Relaxed structures: P21/m PbTi3O7(100) on R-3m Bi2GeTe4(0001)

2 cells of PbTi3O7(100) on 5 of Bi2GeTe4(0001), with [010] along [10-10]; the film is strained by +1.0% and −1.5% in the plane and +0.4% along its normal. The learned potential PET-MAD placed the film on the substrate, for up to three pairs of terminations. DFT then relaxed up to 6 Å on each side of the interface, with the rest of the substrate held and the rest of the film rigid, and the same atoms of each slab alone.

The interface (20 Bi, 10 Ge, 84 O, 12 Pb, 40 Te and 36 Ti atoms), relaxed in r2SCAN+rVV10:
202
Lattice="0 7.5043 0 -10.8315 -3.7521 0 0 0 60.48" pbc="T T F"
Te -8.662 -2.5 6.588
Te -10.829 1.252 6.588
Te -6.496 1.252 6.588
Te -2.163 1.252 6.588
Te -4.33 5.005 6.588
Bi -10.826 -3.751 8.331
Bi -8.66 0.001 8.331
Bi -4.327 0.001 8.331
Bi -6.493 3.754 8.331
Bi -2.161 3.754 8.331
Te -10.829 -1.249 10.438
Te -6.497 -1.249 10.438
Te -8.663 2.503 10.438
Te -4.331 2.503 10.438
Te -2.164 6.255 10.438
Ge -8.665 -2.501 12.075
Ge -6.499 1.251 12.075
Ge -2.166 1.251 12.075
Ge -4.333 5.003 12.075
Ge 0 5.003 12.075
Te -8.665 0 13.722
Te -4.333 0 13.722
Te 0 0 13.722
Te -6.499 3.752 13.722
Te -2.166 3.752 13.722
Bi -6.499 -1.251 15.815
Bi -8.665 2.501 15.815
Bi -4.333 2.501 15.815
Bi 0 2.501 15.815
Bi -2.166 6.254 15.815
Te -8.665 -2.501 17.561
Te -6.499 1.251 17.561
Te -2.166 1.251 17.561
Te -4.333 5.003 17.561
Te 0 5.003 17.561
Te -8.665 0 20.682
Te -4.333 0 20.682
Te 0 0 20.682
Te -6.499 3.752 20.682
Te -2.166 3.752 20.682
Bi -6.499 -1.251 22.428
Bi -8.665 2.501 22.428
Bi -4.333 2.501 22.428
Bi 0 2.501 22.428
Bi -2.166 6.254 22.428
Te -8.665 -2.501 24.521
Te -6.499 1.251 24.521
Te -2.166 1.251 24.521
Te -4.333 5.003 24.521
Te 0 5.003 24.521
Ge -8.665 0 26.168
Ge -4.333 0 26.168
Ge 0 0 26.168
Ge -6.499 3.752 26.168
Ge -2.166 3.752 26.168
Te -6.504 -1.26 27.805
Te -8.682 2.515 27.828
Te -4.328 2.492 27.815
Te -0.007 2.532 27.83
Te -2.151 6.282 27.809
Bi -8.718 -2.453 29.916
Bi -6.535 1.218 29.862
Bi -2.119 1.282 29.94
Bi -4.297 4.963 29.853
Bi -10.828 1.272 29.994
Te -6.502 3.756 31.537
Te -4.324 -0.005 31.585
Te -10.822 -3.714 31.721
Te -8.665 0.025 31.71
Te -2.186 3.77 31.714
Pb -5.505 1.828 34.404
Pb -5.51 5.592 34.4
O -7.236 -0.007 34.706
O -7.26 3.755 34.719
O -4.474 -0.024 35.37
O -4.473 3.732 35.357
O -10.023 -0.017 35.762
O -10.031 3.736 35.777
O -1.427 1.858 35.916
O -1.426 5.606 35.916
Ti -10.556 -1.892 36.167
Ti -10.556 1.858 36.167
Ti -8.031 -0.014 36.26
Ti -8.039 3.739 36.267
O -8.454 -1.888 36.639
O -8.452 1.857 36.635
O -6.36 -0.015 37.24
Ti -4.391 -0.022 37.189
O -6.357 3.737 37.241
Ti -4.395 3.731 37.181
O -4.024 1.857 37.331
O -4.024 5.607 37.334
O -2.417 -0.021 37.677
O -2.418 3.732 37.676
Ti -2.098 1.859 37.825
Ti -2.098 5.609 37.825
O -0.009 1.861 38.008
O -0.008 5.607 38.008
O -8.698 -0.017 38.539
O -8.699 3.735 38.539
Ti -9.045 -1.893 38.878
Ti -9.045 1.859 38.879
O -7.097 -1.891 39.203
Ti -6.639 -0.018 39.195
O -4.83 -0.018 39.215
O -7.097 1.861 39.203
Ti -6.636 3.734 39.194
O -4.828 3.734 39.215
O -2.257 1.852 39.688
O -2.256 5.604 39.688
O -9.528 -1.902 40.562
O -9.528 1.85 40.562
Pb -1.067 0.013 40.807
Pb -1.067 3.765 40.807
Pb -4.304 1.839 40.891
Pb -4.304 5.591 40.891
O -6.672 -0.003 41.138
O -6.672 3.749 41.138
O -3.106 -0.017 41.942
O -3.106 3.735 41.942
Ti -9.552 -1.872 42.506
O -9.118 -0.009 42.529
O -0.531 1.827 42.49
Ti -9.552 1.88 42.506
O -9.118 3.743 42.529
O -0.531 5.579 42.49
Ti -7.095 -0.01 42.856
Ti -7.095 3.742 42.856
O -7.543 -1.888 43.193
O -7.543 1.864 43.193
O -5.356 -0.028 43.675
O -5.356 3.724 43.675
Ti -3.373 -0.025 43.783
Ti -3.373 3.728 43.783
O -3.023 1.86 43.954
O -3.023 5.612 43.954
O -1.397 -0.016 44.289
O -1.397 3.736 44.289
Ti -1.051 1.871 44.463
Ti -1.051 5.623 44.463
O -9.896 -1.881 44.57
O -9.896 1.871 44.57
O -7.71 -0.019 45.05
O -7.71 3.733 45.05
Ti -8.161 -1.895 45.388
Ti -8.161 1.857 45.388
O -6.134 -1.899 45.717
Ti -5.702 -0.036 45.738
O -6.134 1.853 45.717
Ti -5.702 3.716 45.738
O -3.889 0.016 45.754
O -3.889 3.768 45.754
O -1.315 1.864 46.304
O -1.315 5.617 46.304
O -8.582 -1.902 47.107
O -8.582 1.85 47.107
Pb -0.12 0.013 47.352
Pb -3.357 1.839 47.436
Pb -0.12 3.765 47.352
Pb -3.357 5.591 47.436
O -5.726 -0.003 47.682
O -5.726 3.749 47.682
O -2.162 -0.003 48.55
O -2.162 3.749 48.55
O -10.423 -1.886 49.029
Ti -8.616 -1.885 49.046
O -8.166 -0.014 49.03
O -10.423 1.866 49.029
Ti -8.616 1.867 49.046
O -8.166 3.739 49.03
Ti -6.218 -0.012 49.362
Ti -6.218 3.74 49.362
O -6.569 -1.888 49.699
O -6.569 1.864 49.699
O -4.423 -0.012 50.225
O -4.423 3.74 50.225
Ti -2.325 -0.013 50.419
Ti -2.325 3.739 50.419
O -2.004 1.868 50.569
O -2.004 5.62 50.569
O -0.397 -0.008 50.909
O -0.397 3.744 50.909
O -8.897 -1.888 50.996
O -8.897 1.864 50.996
Ti -0.029 1.869 51.061
Ti -0.029 5.621 51.061
O -6.819 -0.014 51.617
O -6.819 3.739 51.617
Ti -7.236 -1.892 51.989
Ti -7.236 1.86 51.989
Ti -4.708 -0.012 52.068
Ti -4.708 3.74 52.068
O -3.003 -0.009 52.305
O -3.003 3.743 52.305
O -5.237 1.865 52.462
O -5.237 5.617 52.462
O -10.749 -1.879 52.888
O -10.749 1.873 52.888
O -8.044 -1.906 53.536
O -8.044 1.846 53.536
Pb -9.749 0.017 53.904
Pb -9.749 3.769 53.904

The strained slab of P21/m PbTi3O7(100) alone (84 O, 12 Pb and 36 Ti atoms), relaxed in r2SCAN+rVV10:
132
Lattice="0 7.5043 0 -10.8315 -3.7521 0 0 0 33.6" pbc="T T F"
Pb -5.522 -1.8 7.016
Pb -5.514 1.952 7.012
O -7.232 -0.09 7.386
O -7.228 3.69 7.386
O -4.523 0.013 8.026
O -4.519 3.745 8.027
O -10.025 -0.03 8.47
O -10.024 3.724 8.469
O -1.429 1.855 8.612
O -1.426 5.607 8.61
Ti -10.556 -1.905 8.858
Ti -8.031 -0.039 8.934
Ti -10.554 1.848 8.857
Ti -8.03 3.717 8.933
O -8.45 -1.909 9.319
O -8.445 1.844 9.308
O -6.369 -0.025 9.925
Ti -4.411 -0.007 9.855
O -6.368 3.73 9.925
Ti -4.41 3.743 9.855
O -4.034 1.865 10.004
O -4.033 5.617 9.99
O -2.436 -0.015 10.354
O -2.436 3.737 10.355
Ti -2.109 1.863 10.503
Ti -2.109 5.615 10.5
O -0.011 1.852 10.698
O -0.009 5.605 10.696
O -8.701 -0.025 11.221
O -8.701 3.726 11.222
Ti -9.05 -1.902 11.56
Ti -9.049 1.851 11.561
O -7.102 -1.898 11.889
Ti -6.645 -0.024 11.876
O -4.835 -0.018 11.888
O -7.101 1.854 11.887
Ti -6.645 3.728 11.876
O -4.834 3.739 11.888
O -2.264 1.853 12.37
O -2.265 5.605 12.367
O -9.536 -1.905 13.243
O -9.536 1.847 13.243
Pb -1.075 0.01 13.488
Pb -1.075 3.762 13.488
Pb -4.312 1.836 13.571
Pb -4.312 5.588 13.571
O -6.68 -0.006 13.818
O -6.68 3.747 13.818
O -3.114 -0.02 14.622
O -3.114 3.732 14.622
Ti -9.56 -1.875 15.186
O -9.126 -0.012 15.21
O -0.54 1.824 15.17
Ti -9.56 1.877 15.186
O -9.126 3.74 15.21
O -0.54 5.576 15.17
Ti -7.103 -0.013 15.537
Ti -7.103 3.739 15.537
O -7.551 -1.891 15.873
O -7.551 1.861 15.873
O -5.364 -0.031 16.355
O -5.364 3.721 16.355
Ti -3.381 -0.028 16.463
Ti -3.381 3.725 16.463
O -3.031 1.857 16.635
O -3.031 5.61 16.635
O -1.405 -0.019 16.97
O -1.405 3.734 16.97
Ti -1.059 1.868 17.143
Ti -1.059 5.62 17.143
O -9.904 -1.884 17.251
O -9.904 1.868 17.251
O -7.718 -0.022 17.73
O -7.718 3.73 17.73
Ti -8.169 -1.898 18.068
Ti -8.169 1.854 18.068
O -6.142 -1.902 18.398
Ti -5.71 -0.039 18.419
O -3.898 0.013 18.435
O -6.142 1.85 18.398
Ti -5.71 3.713 18.419
O -3.898 3.765 18.435
O -1.324 1.861 18.984
O -1.324 5.614 18.984
O -8.59 -1.905 19.787
O -8.59 1.847 19.787
Pb -0.129 0.01 20.032
Pb -0.129 3.762 20.032
Pb -3.366 1.836 20.116
Pb -3.366 5.588 20.116
O -5.734 -0.006 20.363
O -5.734 3.747 20.363
O -2.17 -0.006 21.231
O -2.17 3.746 21.231
O -10.431 -1.889 21.709
Ti -8.624 -1.888 21.727
O -8.174 -0.016 21.71
O -10.431 1.863 21.709
Ti -8.624 1.864 21.727
O -8.174 3.736 21.71
Ti -6.227 -0.015 22.043
Ti -6.227 3.737 22.043
O -6.577 -1.891 22.379
O -6.577 1.861 22.379
O -4.431 -0.015 22.905
O -4.431 3.737 22.905
Ti -2.333 -0.016 23.1
Ti -2.333 3.736 23.1
O -2.012 1.865 23.25
O -2.012 5.617 23.25
O -0.405 -0.011 23.59
O -0.405 3.741 23.59
O -8.905 -1.891 23.676
O -8.905 1.861 23.676
Ti -0.037 1.866 23.741
Ti -0.037 5.618 23.741
O -6.827 -0.017 24.297
O -6.827 3.736 24.297
Ti -7.244 -1.895 24.669
Ti -4.716 -0.015 24.748
Ti -7.244 1.857 24.669
Ti -4.716 3.737 24.748
O -3.011 -0.012 24.985
O -3.011 3.74 24.985
O -5.245 1.862 25.142
O -5.245 5.614 25.142
O -10.757 -1.882 25.568
O -10.757 1.87 25.568
O -8.052 -1.909 26.217
O -8.052 1.843 26.217
Pb -9.757 0.014 26.585
Pb -9.757 3.766 26.585
